Relaxed structures from a DFT study of Ruddlesden-Popper Sr3Ti2O7 with 1 Hf for Ti in 2 formula units; stress-free

They can include metastable forms, forms that only their symmetry keeps from distorting, and reference structures, such as a clean host or a free molecule. Many lattices were held, and may come from another functional. Learned potentials proposed many of the starting structures, and made any amorphous part.

A crystal, started in the Ruddlesden–Popper n = 2 structure (HfSr6Ti3O14), relaxed in PBEsol with the lattice free:
{"group": "C2", "cell": {"a": 5.541, "b": 20.544, "c": 5.541, "beta": 90.01}, "sites": [["Hf", "2a", 0, 0.598, 0], ["O", "2a", 0, 0.3076, 0], ["O", "2a", 0, 0.4975, 0], ["O", "2a", 0, 0.6993, 0], ["O", "2b", 0, 0.1948, 0.5], ["O", "2b", 0, 0.8086, 0.5], ["O", "2b", 0, 0.9993, 0.5], ["O", "4c", 0.1994, 0.0964, 0.7856], ["O", "4c", 0.2144, 0.5967, 0.6995], ["O", "4c", 0.2454, 0.4038, 0.2539], ["O", "4c", 0.2465, 0.9038, 0.2459], ["Sr", "2a", 0, 0.1889, 0], ["Sr", "2a", 0, 0.8184, 0], ["Sr", "2a", 0, 0.9974, 0], ["Sr", "2b", 0, 0.3174, 0.5], ["Sr", "2b", 0, 0.4973, 0.5], ["Sr", "2b", 0, 0.6897, 0.5], ["Ti", "2a", 0, 0.4016, 0], ["Ti", "2b", 0, 0.0995, 0.5], ["Ti", "2b", 0, 0.9041, 0.5]]}

A crystal, started in the Ruddlesden–Popper n = 2 structure (HfSr6Ti3O14), relaxed in r2SCAN+rVV10 with the lattice free:
{"group": "C2", "cell": {"a": 5.55, "b": 20.587, "c": 5.549, "beta": 90.01}, "sites": [["Hf", "2a", 0, 0.5979, 0], ["O", "2a", 0, 0.3079, 0], ["O", "2a", 0, 0.4975, 0], ["O", "2a", 0, 0.699, 0], ["O", "2b", 0, 0.1947, 0.5], ["O", "2b", 0, 0.8087, 0.5], ["O", "2b", 0, 0.9993, 0.5], ["O", "4c", 0.2034, 0.0964, 0.782], ["O", "4c", 0.2181, 0.5966, 0.7034], ["O", "4c", 0.2464, 0.404, 0.253], ["O", "4c", 0.2474, 0.904, 0.2469], ["Sr", "2a", 0, 0.1888, 0], ["Sr", "2a", 0, 0.8182, 0], ["Sr", "2a", 0, 0.9975, 0], ["Sr", "2b", 0, 0.3171, 0.5], ["Sr", "2b", 0, 0.4975, 0.5], ["Sr", "2b", 0, 0.6895, 0.5], ["Ti", "2a", 0, 0.4018, 0], ["Ti", "2b", 0, 0.0992, 0.5], ["Ti", "2b", 0, 0.9041, 0.5]]}

A crystal, started in the Ruddlesden–Popper n = 2 structure (HfSr6Ti3O14), relaxed in LDA with the lattice free:
{"group": "C2", "cell": {"a": 5.485, "b": 20.379, "c": 5.484, "beta": 90.01}, "sites": [["Hf", "2a", 0, 0.5981, 0], ["O", "2a", 0, 0.3075, 0], ["O", "2a", 0, 0.4974, 0], ["O", "2a", 0, 0.6996, 0], ["O", "2b", 0, 0.195, 0.5], ["O", "2b", 0, 0.8085, 0.5], ["O", "2b", 0, 0.9995, 0.5], ["O", "4c", 0.196, 0.0962, 0.7887], ["O", "4c", 0.2113, 0.5965, 0.696], ["O", "4c", 0.2448, 0.4038, 0.2546], ["O", "4c", 0.2459, 0.9039, 0.2454], ["Sr", "2a", 0, 0.1892, 0], ["Sr", "2a", 0, 0.8185, 0], ["Sr", "2a", 0, 0.9972, 0], ["Sr", "2b", 0, 0.3173, 0.5], ["Sr", "2b", 0, 0.4972, 0.5], ["Sr", "2b", 0, 0.69, 0.5], ["Ti", "2a", 0, 0.4016, 0], ["Ti", "2b", 0, 0.0992, 0.5], ["Ti", "2b", 0, 0.9041, 0.5]]}
